Relaxed structures from a DFT study of N on O's site in amorphous In-Ga oxide (In:Ga = 1:2)

They can include metastable forms and reference structures, such as a clean host or a free molecule. Learned potentials proposed many of the starting structures, and made any amorphous part.

A periodic cell (Ga48In24NO107, charge -1), relaxed in HSE06:
180
Lattice="13.1812 0 0 0 13.1812 0 0 0 13.1812" pbc="T T T"
O 5.88 10.75 0.011
O 8.002 8.61 0.222
In 1.284 8.7 0.19
In 3.717 10.859 0.226
Ga 8.185 0.581 0.256
O 2.88 4.443 0.382
O 1.528 1.868 0.515
O 7.828 5.271 0.667
O 8.5 12.09 0.922
Ga 4.842 0.617 1.038
In 11.798 6.616 1.023
O 5.24 7.308 0.971
Ga 9.639 8.768 0.96
O 8.663 2.156 1.076
In 6.903 3.4 1.129
O 3.29 12.778 1.067
O 1.693 10.551 1.39
Ga 10.464 11.794 1.418
Ga 6.859 11.357 1.473
In 7.238 7.07 1.569
O 4.843 2.317 1.728
Ga 0.71 12.082 1.659
In 10.7 2.146 1.874
O 9.439 7.256 2.001
O 2.202 8.043 2.042
O 12.262 11.274 1.976
Ga 2.493 4.704 2.147
O 10.012 10.101 2.166
Ga 1.219 1.97 2.306
O 12.709 2.783 2.341
O 12.606 8.041 2.307
O 4.197 10.095 2.258
O 5.721 12.593 2.319
O 0.745 5.472 2.399
O 10.435 0.135 2.474
O 11.132 5.205 2.519
O 7.213 10.032 2.612
In 4.303 7.749 2.798
O 1.046 0.237 2.933
Ga 12.203 9.755 3.03
O 2.38 3.124 3.135
Ga 2.393 9.95 3.122
O 6.672 3.57 3.162
Ga 12.633 4.393 3.221
O 3.554 5.735 3.202
Ga 0.975 7.273 3.164
O 6.27 7.348 3.403
Ga 4.694 11.46 3.419
Ga 9.939 6.251 3.505
Ga 8.687 10.172 3.626
In 4.829 2.643 3.732
O 10.245 2.378 3.914
O 0.689 9.769 3.925
O 2.94 11.662 4.026
Ga 9.61 0.391 4.155
O 7.916 1.122 4.241
O 8.335 5.702 4.152
O 3.41 8.886 4.351
In 8.19 3.38 4.489
O 8.77 8.578 4.567
O 11.24 9.97 4.573
O 8.814 11.752 4.554
Ga 1.74 12.912 4.625
Ga 7.472 7.24 4.743
O 10.926 6.985 4.825
O 5.868 11.411 4.833
O 5.116 0.874 4.899
O 12.439 4.407 5.035
N 1.321 6.881 4.95
Ga 6.771 13.095 4.98
In 2.906 5.31 5.208
O 4.439 3.867 5.304
O 0.32 12.238 5.545
Ga 11.235 3.01 5.569
Ga 10.434 8.623 5.633
O 2.418 1.069 5.709
O 12.678 1.778 5.673
O 9.655 3.981 5.814
In 12.655 6.422 5.846
Ga 2.512 8.226 5.807
O 10.357 0.243 5.876
In 13.003 10.212 5.899
Ga 12.145 0.025 6.334
O 7.224 3.284 6.425
O 3.677 6.871 6.355
Ga 4.072 0.754 6.498
O 6.896 7.563 6.482
O 12.091 8.434 6.577
In 9.303 11.723 6.724
Ga 5.472 3.658 6.821
O 1.902 4.323 6.757
O 1.618 9.504 6.793
In 5.502 10.863 6.778
O 7.3 12.723 6.755
In 1.073 2.426 6.858
O 9.392 9.605 6.904
O 11.575 11.378 7.158
Ga 5.241 7.068 7.285
O 4.604 9.106 7.298
Ga 8.898 3.407 7.413
O 5.016 1.987 7.493
O 4.348 12.401 7.497
O 10.87 2.854 7.582
Ga 8 8.686 7.651
O 5.167 5.147 7.818
O 13.13 6.38 7.872
O 10.354 7.172 8.048
O 12.263 0.63 8.098
O 7.126 10.311 8.062
In 6.795 1.036 8.231
O 8.766 1.689 8.196
Ga 1.179 5.104 8.296
Ga 12.025 7.845 8.441
O 2.021 1.505 8.478
Ga 10.463 1.051 8.605
O 0.229 3.542 8.621
Ga 1.423 9.872 8.624
O 8.504 4.616 8.768
O 12.796 9.599 8.884
O 1.765 11.688 8.877
Ga 11.566 11.072 9.021
O 9.935 12.397 9.001
Ga 11.671 3.542 9.064
O 7.977 7.581 9.05
Ga 4.258 8.972 9.134
O 5.164 7.355 9.169
Ga 9.462 6.192 9.271
In 0.627 0.166 9.378
O 2.236 5.624 9.638
O 2.555 8.932 9.618
Ga 6.733 11.119 9.68
In 3.634 12.098 9.685
O 6.601 2.481 9.811
O 10.953 4.994 9.841
In 4.327 5.356 9.783
O 4.992 10.523 9.875
O 6.655 12.909 9.853
O 4.164 0.867 9.991
Ga 2.813 2.082 10.049
O 11.077 2.059 10.156
Ga 7.507 3.969 10.222
Ga 6.898 7.015 10.389
O 12.026 7.568 10.357
O 10.631 10.155 10.416
O 12.425 12.168 10.385
O 6.291 5.296 10.551
O 3.421 3.587 10.918
O 7.859 10.612 11.048
O 1.373 1.27 11.09
O 8.7 6.391 11.058
In 9.559 11.869 11.085
In 5.773 1.281 11.257
In 12.134 5.784 11.307
Ga 11.648 8.987 11.419
O 6.029 8.215 11.526
Ga 9.993 2.209 11.648
O 8.783 3.605 11.598
O 0.287 4.226 11.596
O 3.815 6.28 11.657
O 2.991 11.987 11.723
O 9.03 0.629 11.774
In 1.985 5.407 11.815
Ga 12.643 11.617 12.132
O 13.136 9.839 12.167
Ga 6.963 9.597 12.29
In 0.055 2.359 12.385
O 5.877 3.293 12.54
Ga 9.041 5.274 12.467
Ga 4.512 7.668 12.532
O 3.944 1.425 12.566
Ga 2.357 0.319 12.671
O 3.231 8.969 12.673
Ga 4.063 3.262 12.777
O 0.435 6.783 12.792
O 10.883 11.751 12.776
O 10.835 5.372 12.865
O 11.278 2.184 12.999
O 10.982 8.298 13.019
O 6.392 0.505 13.091
O 0.512 12.743 13.119
